Relaxed point defects in Sc2Ni2O7 (Fd-3m)

Each is one defect in a periodic cell, named by the atoms that it adds and removes. Nearby atoms may have rearranged, and its site needn't be the most stable one. Unless it was free, the lattice is the bulk crystal's, which may come from another functional.

One O vacancy (Ni24O83Sc24), relaxed in r2SCAN+U:
131
Lattice="9.4521 -4.7261 4.7261 18.9042 0 0 14.1782 -4.7261 18.9042" pbc="T T T"
O 10.639 -0.802 1.155
O 20.083 -0.794 1.168
O 3.59 -1.045 1.476
O 12.97 -1.214 1.595
Ni 4.722 -2.323 2.334
Ni 14.168 -2.392 2.402
Sc 9.469 -2.346 2.372
Sc 18.928 -2.342 2.389
O 22.429 -3.132 3.514
O 5.53 -1.158 3.521
O 8.25 -1.175 3.539
O 17.698 -1.186 3.549
O 10.948 -1.141 3.505
O 14.976 -1.203 3.566
O 20.406 -1.22 3.583
O 13.037 -3.247 3.677
O 10.63 -3.553 3.922
O 20.092 -3.571 3.929
Sc 23.609 -4.716 4.74
Sc 7.084 -2.359 4.721
Ni 11.803 -2.357 4.72
Sc 16.53 -2.365 4.728
Ni 21.25 -2.368 4.731
O 8.639 -3.54 5.903
O 15.29 -3.545 5.908
O 18.092 -3.546 5.909
O 22.097 -3.545 5.908
O 24.812 -3.542 5.906
O 10.63 -1.56 5.916
O 20.092 -1.566 5.934
Ni 11.805 -4.727 7.09
Sc 16.535 -4.724 7.087
Ni 21.246 -4.722 7.085
Sc 25.985 -4.727 7.09
Ni 9.435 -2.356 7.088
Ni 18.902 -2.358 7.098
Sc 23.609 -2.376 7.079
Sc 14.362 -2.246 7.204
O 10.63 -3.531 7.884
O 20.092 -3.518 7.891
O 13.041 -3.838 8.135
O 22.423 -3.958 8.303
O 8.25 -3.176 8.26
O 17.729 -3.16 8.281
O 24.777 -3.557 8.657
O 15.397 -3.531 8.659
Sc 28.38 -4.752 9.431
Ni 14.174 -4.697 9.412
Sc 18.921 -4.735 9.435
Sc 11.823 -2.369 9.415
Ni 25.98 -2.372 9.444
Ni 23.62 -4.765 9.481
Sc 21.268 -2.371 9.459
O 31.881 -5.878 10.221
O 22.489 -6.039 10.336
O 15.332 -5.515 10.621
O 24.843 -5.522 10.644
O 10.647 -3.556 10.609
O 13.372 -3.525 10.595
O 17.351 -3.535 10.649
O 20.084 -3.549 10.639
O 26.8 -3.546 10.623
O 22.816 -3.578 10.656
O 17.704 -5.907 11
O 27.179 -5.904 11.016
Sc 11.825 -4.729 11.802
Ni 16.531 -4.725 11.81
Sc 21.265 -4.749 11.809
Ni 26.016 -4.705 11.819
O 15.357 -3.548 12.617
O 24.823 -3.528 12.624
O 15.727 -5.921 12.982
O 19.702 -5.901 12.992
O 22.475 -5.873 13.02
O 25.234 -5.867 13.034
O 29.158 -5.906 13.006
O 31.897 -5.919 12.992
O 17.714 -3.926 13.005
O 27.193 -3.91 12.988
O 10.647 -3.557 13.365
O 20.081 -3.542 13.378
Ni 26.019 -7.079 14.205
Sc 14.183 -4.741 14.181
Ni 18.902 -4.729 14.18
Sc 23.61 -4.67 14.208
Ni 28.362 -4.717 14.178
O 17.721 -5.92 14.966
O 27.185 -5.892 15.002
O 20.097 -5.535 15.343
O 24.825 -6.276 15.372
O 34.26 -6.289 15.357
O 29.535 -5.528 15.363
O 22.467 -5.899 15.725
O 31.892 -5.916 15.742
Sc 18.884 -7.119 16.485
Ni 23.636 -7.089 16.532
Ni 33.08 -7.091 16.544
Ni 21.29 -4.73 16.52
Sc 26.003 -4.713 16.545
Ni 30.709 -4.721 16.54
Sc 28.362 -7.092 16.556
Sc 16.54 -4.72 16.565
O 22.459 -7.912 17.708
O 31.899 -7.877 17.735
O 17.749 -5.931 17.688
O 20.508 -5.946 17.682
O 24.432 -5.917 17.721
O 27.171 -5.903 17.734
O 29.906 -5.893 17.736
O 33.88 -5.903 17.716
Sc 19.089 -4.841 18.787
Ni 21.293 -7.116 18.894
Sc 25.994 -7.096 18.913
Ni 30.706 -7.081 18.913
Sc 35.454 -7.052 18.911
Ni 23.628 -4.735 18.899
Ni 33.065 -4.725 18.897
O 22.455 -5.918 19.701
O 31.88 -5.897 19.718
O 22.077 -8.285 20.077
O 24.81 -8.276 20.09
O 27.543 -8.293 20.119
O 31.526 -8.26 20.087
O 34.278 -8.247 20.097
O 37.003 -8.232 20.066
O 20.123 -6.296 20.072
O 29.503 -6.294 20.097
O 29.57 -8.281 22.063
O 38.961 -8.259 22.056
O 31.906 -8.653 22.445
O 22.43 -8.637 22.448
